Relaxed structures: P-6m2 TaN(10-10) on F-43m ZnTe(110)

6 cells of TaN(10-10) on 2 of ZnTe(110), with [1-210] along [001]; the film is strained by +3.8% and −0.4% in the plane and −0.8% along its normal. The learned potential PET-MAD placed the film on the substrate, for up to three pairs of terminations. DFT then relaxed up to 6 Å on each side of the interface, with the rest of the substrate held and the rest of the film rigid, and the same atoms of each slab alone.

The interface (30 N, 30 Ta, 18 Te and 18 Zn atoms), relaxed in r2SCAN+rVV10:
96
Lattice="0 6.0853 0 -8.606 0 0 0 0 44.8" pbc="T T F"
Te -6.458 4.4 7.273
Te -2.155 4.4 7.273
Zn -4.308 5.62 8.001
Zn -0.005 5.62 8.001
Zn -6.456 3.059 9.534
Zn -2.153 3.059 9.534
Te -4.306 1.528 9.638
Te -0.003 1.528 9.638
Te -6.454 4.547 11.742
Te -2.151 4.547 11.742
Zn -4.302 6.075 11.785
Zn 0.001 6.075 11.785
Te -4.303 1.521 13.908
Te 0 1.521 13.908
Zn -6.455 3.043 13.908
Zn -2.151 3.043 13.908
Zn -4.303 0 16.059
Zn 0 0 16.059
Te -6.455 4.564 16.059
Te -2.151 4.564 16.059
Te -4.303 1.521 18.211
Te 0 1.521 18.211
Zn -6.455 3.043 18.211
Zn -2.151 3.043 18.211
Te -6.455 4.601 20.301
Te -2.151 4.555 20.349
Zn -4.28 0.008 20.39
Zn -0.024 0.008 20.39
Zn -6.455 2.916 22.285
Zn -2.151 3.045 22.511
Te -4.282 1.521 22.561
Te -0.021 1.52 22.561
Te -6.454 4.481 24.329
Te -2.151 4.765 24.476
Zn -8.41 6.074 24.721
Zn -4.498 6.075 24.72
N -7.948 0.077 26.736
N -4.958 0.077 26.736
N -7.91 3.039 26.873
N -4.996 3.039 26.872
N -2.15 0.081 26.978
N -2.15 3.017 26.97
Ta -6.454 4.552 27.356
Ta -3.578 4.574 27.444
Ta -0.723 4.574 27.444
Ta -6.453 1.584 27.453
Ta -3.57 1.561 27.501
Ta -0.731 1.561 27.501
N -7.892 4.603 29.143
N -5.014 4.603 29.143
N -7.879 1.539 29.184
N -5.028 1.539 29.184
N -2.15 1.549 29.244
N -2.15 4.588 29.198
Ta -6.453 0.02 29.986
Ta -3.587 0.022 30.021
Ta -0.714 0.022 30.021
Ta -6.453 3.072 29.995
Ta -3.588 3.075 30.021
Ta -0.713 3.075 30.021
N -7.888 0.027 31.69
N -5.019 0.027 31.69
N -2.15 0.027 31.69
N -7.888 3.069 31.69
N -5.019 3.069 31.69
N -2.15 3.069 31.69
Ta -6.454 1.548 32.525
Ta -3.585 1.548 32.525
Ta -0.716 1.548 32.525
Ta -6.454 4.59 32.525
Ta -3.585 4.59 32.525
Ta -0.716 4.59 32.525
N -7.89 1.547 34.198
N -5.022 1.547 34.198
N -2.153 1.547 34.198
N -7.89 4.59 34.198
N -5.022 4.59 34.198
N -2.153 4.59 34.198
Ta -6.451 0.028 35.042
Ta -3.582 0.028 35.042
Ta -0.714 0.028 35.042
Ta -6.451 3.07 35.042
Ta -3.582 3.07 35.042
Ta -0.714 3.07 35.042
N -7.888 0.03 36.728
N -5.019 0.03 36.728
N -2.151 0.03 36.728
N -7.888 3.073 36.728
N -5.019 3.073 36.728
N -2.151 3.073 36.728
Ta -6.452 1.55 37.513
Ta -3.583 1.55 37.513
Ta -0.715 1.55 37.513
Ta -6.452 4.593 37.513
Ta -3.583 4.593 37.513
Ta -0.715 4.593 37.513

The strained slab of P-6m2 TaN(10-10) alone (30 N and 30 Ta atoms), relaxed in r2SCAN+rVV10:
60
Lattice="0 6.0853 0 -8.606 0 0 0 0 24" pbc="T T F"
N -7.89 0.004 6.693
N -5.021 0.004 6.693
N -2.152 0.004 6.693
N -7.89 3.047 6.693
N -5.021 3.047 6.693
N -2.152 3.047 6.693
Ta -6.455 1.525 7.272
Ta -3.587 1.525 7.272
Ta -0.718 1.525 7.272
Ta -6.455 4.568 7.272
Ta -3.587 4.568 7.272
Ta -0.718 4.568 7.272
N -7.89 1.526 9.015
N -5.021 1.526 9.015
N -2.153 1.526 9.015
N -7.89 4.568 9.015
N -5.021 4.568 9.015
N -2.153 4.568 9.015
Ta -6.456 0.005 9.843
Ta -3.587 0.005 9.843
Ta -0.718 0.005 9.843
Ta -6.456 3.047 9.843
Ta -3.587 3.047 9.843
Ta -0.718 3.047 9.843
N -7.89 0.005 11.524
N -5.021 0.005 11.524
N -2.153 0.005 11.524
N -7.89 3.047 11.524
N -5.021 3.047 11.524
N -2.153 3.047 11.524
Ta -6.456 1.526 12.358
Ta -3.587 1.526 12.358
Ta -0.719 1.526 12.358
Ta -6.456 4.569 12.358
Ta -3.587 4.569 12.358
Ta -0.719 4.569 12.358
N -7.893 1.525 14.031
N -5.024 1.525 14.031
N -2.155 1.525 14.031
N -7.893 4.568 14.031
N -5.024 4.568 14.031
N -2.155 4.568 14.031
Ta -6.453 0.006 14.875
Ta -3.584 0.006 14.875
Ta -0.716 0.006 14.875
Ta -6.453 3.048 14.875
Ta -3.584 3.048 14.875
Ta -0.716 3.048 14.875
N -7.89 0.008 16.561
N -5.022 0.008 16.561
N -2.153 0.008 16.561
N -7.89 3.051 16.561
N -5.022 3.051 16.561
N -2.153 3.051 16.561
Ta -6.454 1.528 17.347
Ta -3.586 1.528 17.347
Ta -0.717 1.528 17.347
Ta -6.454 4.571 17.347
Ta -3.586 4.571 17.347
Ta -0.717 4.571 17.347
